Relaxed surfaces of SiSc4Te3 (P63/mmc)

Miller indices refer to the conventional cell with roughly a = 4.0 Å, c = 26.8 Å. A slab's termination, or an adsorbate's site, needn't be the most stable one. Unless it was free, the lattice is the bulk crystal's, which may come from another functional.

A (10-10) slab with Sc2SiTe beyond the crystal's formula (Sc30Si8Te22), relaxed in r2SCAN:
60
Lattice="4.0847 0 0 0 27.0573 0 0 0 30.2289" pbc="T T F"
Te 2.042 23.831 7.54
Sc 0 22.196 8.853
Sc 0 25.615 8.935
Sc 0 14.722 9.224
Te 2.042 6.765 9.568
Te 2.042 20.351 9.729
Si 2.042 13.338 9.847
Si 2.042 0.009 9.868
Te 0 16.911 10.942
Sc 0 5.21 10.994
Sc 0 8.314 10.992
Sc 0 1.26 11.129
Sc 0 12.162 11.242
Te 0 23.789 11.177
Te 2.042 3.331 11.977
Te 2.042 10.161 12.03
Sc 2.042 18.592 12.138
Sc 2.042 14.928 12.228
Sc 2.042 21.984 12.211
Sc 2.042 25.699 12.272
Te 0 6.763 13.36
Si 0 13.564 13.433
Te 0 20.281 13.384
Si 0 27.043 13.437
Sc 2.042 1.416 14.486
Sc 2.042 5.022 14.456
Sc 2.042 8.501 14.472
Sc 2.042 12.118 14.483
Te 2.042 16.844 14.538
Te 2.042 23.753 14.594
Te 0 3.304 15.635
Te 0 10.214 15.691
Sc 0 14.94 15.746
Sc 0 25.642 15.743
Sc 0 18.556 15.757
Sc 0 22.035 15.772
Si 2.042 0.014 16.791
Te 2.042 6.776 16.845
Si 2.042 13.494 16.796
Te 2.042 20.294 16.869
Sc 0 1.358 17.956
Sc 0 5.073 18.018
Sc 0 12.13 18.001
Sc 0 8.465 18.091
Te 0 16.897 18.199
Te 0 23.726 18.252
Sc 2.042 14.895 18.987
Te 2.042 3.268 19.052
Sc 2.042 25.797 19.1
Sc 2.042 18.743 19.236
Sc 2.042 21.847 19.235
Te 2.042 10.146 19.287
Si 0 13.72 20.382
Si 0 27.048 20.361
Te 0 6.706 20.5
Te 0 20.292 20.661
Sc 2.042 12.335 21.005
Sc 2.042 1.442 21.293
Sc 2.042 4.861 21.376
Te 0 3.227 22.689
